Relaxed structures: I4/mmm Ba2ZrS4(001) on Pnma SrCaSn(100)

2 cells of Ba2ZrS4(001) on 1 of SrCaSn(100), with [010] along [010]; the film is strained by +3.7% and −3.1% in the plane and +0.1% along its normal. The learned potential PET-MAD placed the film on the substrate, for up to three pairs of terminations. DFT then relaxed up to 6 Å on each side of the interface, with the rest of the substrate held and the rest of the film rigid, and the same atoms of each slab alone.

The interface (12 Ba, 12 Ca, 24 S, 12 Sn, 12 Sr and 6 Zr atoms), relaxed in r2SCAN+rVV10:
78
Lattice="5.1412 0 0 0 9.6068 0 0 0 61.44" pbc="T T F"
Sr 1.284 7.885 6.93
Ca 1.282 3.959 7.564
Sn 3.857 5.95 8.184
Sn 1.285 1.097 8.775
Ca 3.857 9.056 9.421
Sr 3.857 3.086 10.39
Sr 1.288 6.578 10.82
Ca 1.284 0.694 11.93
Sn 3.856 8.554 12.631
Sn 1.285 3.751 12.864
Ca 3.856 5.484 13.597
Sr 3.856 1.752 14.67
Sr 1.285 7.855 15.034
Ca 1.285 4.123 16.107
Sn 3.856 5.856 16.839
Sn 1.285 1.053 17.073
Ca 3.856 8.927 17.806
Sr 3.856 3.052 18.879
Sr 1.285 6.555 19.242
Ca 1.285 0.68 20.315
Sn 3.856 8.554 21.048
Sn 1.285 3.751 21.281
Ca 3.856 5.484 22.014
Sr 3.856 1.752 23.087
Sr 1.285 7.855 23.451
Ca 1.285 4.123 24.524
Sn 3.856 5.856 25.256
Sn 1.285 1.053 25.49
Ca 3.856 8.898 26.207
Sr 3.856 3.089 27.315
Sr 1.286 6.461 27.831
Ca 1.286 0.545 28.684
Sn 3.855 8.45 29.355
Sn 1.287 3.671 29.889
Ca 3.857 5.638 30.835
Sr 3.858 1.769 30.993
S 3.86 5.889 33.534
S 3.862 1.127 33.654
Ba 1.299 8.354 33.901
Ba 1.293 3.589 33.998
S 3.866 3.541 36.144
S 1.293 5.967 36.147
S 3.866 8.336 36.077
S 1.294 1.124 36.172
Zr 3.864 1.133 36.239
Zr 3.863 5.941 36.208
Ba 1.292 3.535 38.412
Ba 1.292 8.339 38.412
S 3.862 1.134 38.751
S 3.862 5.938 38.751
S 1.292 3.536 41.482
S 1.292 8.339 41.482
Ba 3.862 1.133 41.821
Ba 3.862 5.937 41.821
S 1.292 1.134 44.062
Zr 1.292 3.536 44.063
S 3.863 3.535 44.063
S 1.292 5.938 44.062
Zr 1.292 8.339 44.063
S 3.863 8.338 44.063
Ba 3.862 1.134 46.304
Ba 3.862 5.937 46.304
S 1.292 3.536 46.643
S 1.292 8.339 46.643
S 3.862 1.134 49.374
S 3.862 5.937 49.374
Ba 1.292 3.535 49.713
Ba 1.292 8.338 49.713
S 3.862 3.532 51.92
S 3.862 8.336 51.92
S 1.292 1.133 51.97
Zr 3.87 1.13 51.993
S 1.292 5.936 51.97
Zr 3.87 5.933 51.993
Ba 1.3 3.535 54.091
Ba 1.3 8.339 54.091
S 3.857 1.129 54.527
S 3.857 5.933 54.527

The strained slab of I4/mmm Ba2ZrS4(001) alone (12 Ba, 24 S and 6 Zr atoms), relaxed in r2SCAN+rVV10:
42
Lattice="5.1412 0 0 0 9.6068 0 0 0 34.56" pbc="T T F"
S 3.858 1.125 6.817
S 3.855 5.923 6.816
Ba 1.299 3.538 7.251
Ba 1.305 8.338 7.252
S 1.296 1.13 9.374
Zr 3.869 1.13 9.35
S 3.878 3.532 9.422
S 1.293 5.934 9.375
Zr 3.86 5.933 9.354
S 3.878 8.335 9.416
Ba 1.293 3.532 11.629
Ba 1.293 8.335 11.629
S 3.864 1.131 11.968
S 3.864 5.934 11.968
S 1.293 3.532 14.699
S 1.293 8.335 14.699
Ba 3.864 1.13 15.038
Ba 3.864 5.933 15.038
S 1.294 1.131 17.278
Zr 1.293 3.532 17.279
S 3.864 3.531 17.279
S 1.294 5.934 17.278
Zr 1.293 8.336 17.279
S 3.864 8.335 17.279
Ba 3.864 1.13 19.52
Ba 3.864 5.933 19.52
S 1.293 3.532 19.86
S 1.293 8.336 19.86
S 3.864 1.13 22.591
S 3.864 5.934 22.591
Ba 1.293 3.531 22.93
Ba 1.293 8.335 22.93
S 3.863 3.529 25.136
S 3.863 8.332 25.136
S 1.293 1.129 25.187
Zr 3.871 1.126 25.21
S 1.293 5.933 25.187
Zr 3.871 5.93 25.21
Ba 1.302 3.532 27.308
Ba 1.302 8.335 27.308
S 3.858 1.126 27.744
S 3.858 5.929 27.744
